Relaxed surfaces of Cu3MnAs2 (P4mm)

Miller indices refer to the conventional cell with roughly a = 3.8 Å, c = 6.1 Å. A slab's termination, or an adsorbate's site, needn't be the most stable one. Unless it was free, the lattice is the bulk crystal's, which may come from another functional.

A (001) slab (4 As, 6 Cu and 2 Mn atoms, net moment 8.8 μB), relaxed in RPBE with the first 6 atoms held:
12
Lattice="3.8516 0 0 0 3.8516 0 0 0 24.4668" pbc="T T F"
As 0 0 6.011
Cu 1.926 1.926 6.1
Cu 1.926 0 7.833
Cu 0 1.926 7.833
As 1.926 1.926 9.603
Mn 0 0 9.87
Cu 1.926 1.926 12.102
As 0 0 12.416
Cu 1.926 0 14.032
Cu 0 1.926 14.032
Mn 0 0 15.977
As 1.926 1.926 15.977

A (001) slab with H added as an adsorbate (16 As, 24 Cu, 1 H and 8 Mn atoms, net moment 34.1 μB), relaxed in RPBE with the first 24 atoms held:
49
Lattice="7.7031 0 0 0 7.7031 0 0 0 24.4668" pbc="T T F"
As 0 0 6.011
As 3.852 0 6.011
As 0 3.852 6.011
As 3.852 3.852 6.011
Cu 1.926 1.926 6.1
Cu 5.777 1.926 6.1
Cu 1.926 5.777 6.1
Cu 5.777 5.777 6.1
Cu 1.926 0 7.833
Cu 5.777 0 7.833
Cu 0 1.926 7.833
Cu 3.852 1.926 7.833
Cu 1.926 3.852 7.833
Cu 5.777 3.852 7.833
Cu 0 5.777 7.833
Cu 3.852 5.777 7.833
As 1.926 1.926 9.603
As 5.777 1.926 9.603
As 1.926 5.777 9.603
As 5.777 5.777 9.603
Mn 0 0 9.87
Mn 3.852 0 9.87
Mn 0 3.852 9.87
Mn 3.852 3.852 9.87
Cu 1.923 1.923 12.101
Cu 5.78 1.923 12.101
Cu 1.923 5.78 12.101
Cu 5.78 5.78 12.101
As 0 0 12.402
As 3.852 0 12.419
As 0 3.852 12.419
As 3.852 3.852 12.404
Cu 1.905 0 14.041
Cu 5.798 0 14.041
Cu 0 1.905 14.041
Cu 3.852 1.924 14.023
Cu 1.924 3.852 14.023
Cu 5.779 3.852 14.023
Cu 0 5.798 14.041
Cu 3.852 5.779 14.023
Mn 3.852 0 15.957
As 1.922 1.922 15.957
As 5.781 1.922 15.957
Mn 0 3.852 15.957
Mn 3.852 3.852 15.955
As 1.922 5.781 15.957
As 5.781 5.781 15.957
Mn 0 0 16.113
H 0 0 17.722

A (001) slab with CO added as an adsorbate (16 As, 1 C, 24 Cu, 8 Mn and 1 O atoms, net moment 32.1 μB), relaxed in RPBE with the first 24 atoms held:
50
Lattice="7.7031 0 0 0 7.7031 0 0 0 24.4668" pbc="T T F"
As 0 0 6.011
As 3.852 0 6.011
As 0 3.852 6.011
As 3.852 3.852 6.011
Cu 1.926 1.926 6.1
Cu 5.777 1.926 6.1
Cu 1.926 5.777 6.1
Cu 5.777 5.777 6.1
Cu 1.926 0 7.833
Cu 5.777 0 7.833
Cu 0 1.926 7.833
Cu 3.852 1.926 7.833
Cu 1.926 3.852 7.833
Cu 5.777 3.852 7.833
Cu 0 5.777 7.833
Cu 3.852 5.777 7.833
As 1.926 1.926 9.603
As 5.777 1.926 9.603
As 1.926 5.777 9.603
As 5.777 5.777 9.603
Mn 0 0 9.87
Mn 3.852 0 9.87
Mn 0 3.852 9.87
Mn 3.852 3.852 9.87
Cu 1.936 1.935 12.1
Cu 5.768 1.935 12.1
Cu 1.936 5.767 12.1
Cu 5.768 5.767 12.1
As 3.851 3.85 12.383
As 0 3.85 12.421
As 0 7.702 12.397
As 3.852 7.701 12.421
Cu 0 1.908 14.022
Cu 3.851 1.933 14.027
Cu 1.935 3.85 14.027
Cu 5.767 3.85 14.027
Cu 0 5.792 14.022
Cu 3.851 5.766 14.027
Cu 1.909 7.702 14.022
Cu 5.794 7.702 14.022
Mn -0.001 3.849 15.935
Mn 3.851 7.701 15.935
As 1.906 1.904 15.957
As 5.796 1.904 15.956
Mn 3.851 3.849 15.971
As 1.906 5.795 15.956
As 5.796 5.795 15.956
Mn 0 7.702 15.966
C 0 7.699 17.782
O -0.001 7.697 18.95

A (001) slab (16 As, 24 Cu and 8 Mn atoms, net moment 34.7 μB), relaxed in RPBE with the first 24 atoms held:
48
Lattice="7.7031 0 0 0 7.7031 0 0 0 24.4668" pbc="T T F"
As 0 0 6.011
As 3.852 0 6.011
As 0 3.852 6.011
As 3.852 3.852 6.011
Cu 1.926 1.926 6.1
Cu 5.777 1.926 6.1
Cu 1.926 5.777 6.1
Cu 5.777 5.777 6.1
Cu 1.926 0 7.833
Cu 5.777 0 7.833
Cu 0 1.926 7.833
Cu 3.852 1.926 7.833
Cu 1.926 3.852 7.833
Cu 5.777 3.852 7.833
Cu 0 5.777 7.833
Cu 3.852 5.777 7.833
As 1.926 1.926 9.603
As 5.777 1.926 9.603
As 1.926 5.777 9.603
As 5.777 5.777 9.603
Mn 0 0 9.87
Mn 3.852 0 9.87
Mn 0 3.852 9.87
Mn 3.852 3.852 9.87
Cu 1.927 1.926 12.099
Cu 5.777 1.926 12.099
Cu 1.927 5.776 12.099
Cu 5.777 5.776 12.099
As 0 -0.001 12.416
As 0 3.851 12.416
As 3.852 3.851 12.416
As 3.852 7.702 12.416
Cu 1.926 -0.001 14.029
Cu 5.778 -0.001 14.029
Cu 0 1.925 14.029
Cu 3.852 1.925 14.03
Cu 1.926 3.851 14.03
Cu 5.778 3.851 14.03
Cu 0 5.777 14.029
Cu 3.852 5.777 14.03
As 1.926 1.925 15.982
As 5.778 1.925 15.982
Mn 0 3.851 15.963
Mn 3.852 3.851 15.964
As 1.926 5.777 15.982
As 5.778 5.777 15.982
Mn 0 7.702 15.964
Mn 3.852 7.702 15.963
